Relaxed surfaces of HfSc2N3 (P-3m1)

Miller indices refer to the conventional cell with roughly a = 3.2 Å, c = 7.8 Å. A slab's termination, or an adsorbate's site, needn't be the most stable one. Unless it was free, the lattice is the bulk crystal's, which may come from another functional.

A (10-12) slab (5 Hf, 15 N and 10 Sc atoms), relaxed in r2SCAN:
30
Lattice="3.1851 0 0 0 9.5604 0 0 0 24.0467" pbc="T T F"
N 0 3.189 7.544
N 0 6.423 7.548
N 0 9.504 7.52
Sc 1.593 1.621 7.605
Sc 1.593 4.74 7.591
Hf 1.593 7.988 7.631
N 1.593 1.591 9.744
N 1.593 7.956 9.711
Sc 0 0.045 9.827
Sc 0 3.172 9.791
N 1.593 4.798 9.751
Hf 0 6.352 9.813
N 0 0.005 12.023
Sc 1.593 1.584 12.017
N 0 3.201 12.031
Hf 1.593 4.785 12.023
N 0 6.369 12.015
Sc 1.593 7.987 12.03
Hf 0 3.218 14.234
Sc 0 9.526 14.22
N 1.593 1.614 14.335
N 1.593 4.772 14.296
Sc 0 6.398 14.256
N 1.593 7.98 14.303
Hf 1.593 1.582 16.415
Sc 1.593 7.949 16.441
N 0 0.066 16.527
N 0 3.147 16.498
Sc 1.593 4.83 16.456
N 0 6.381 16.503
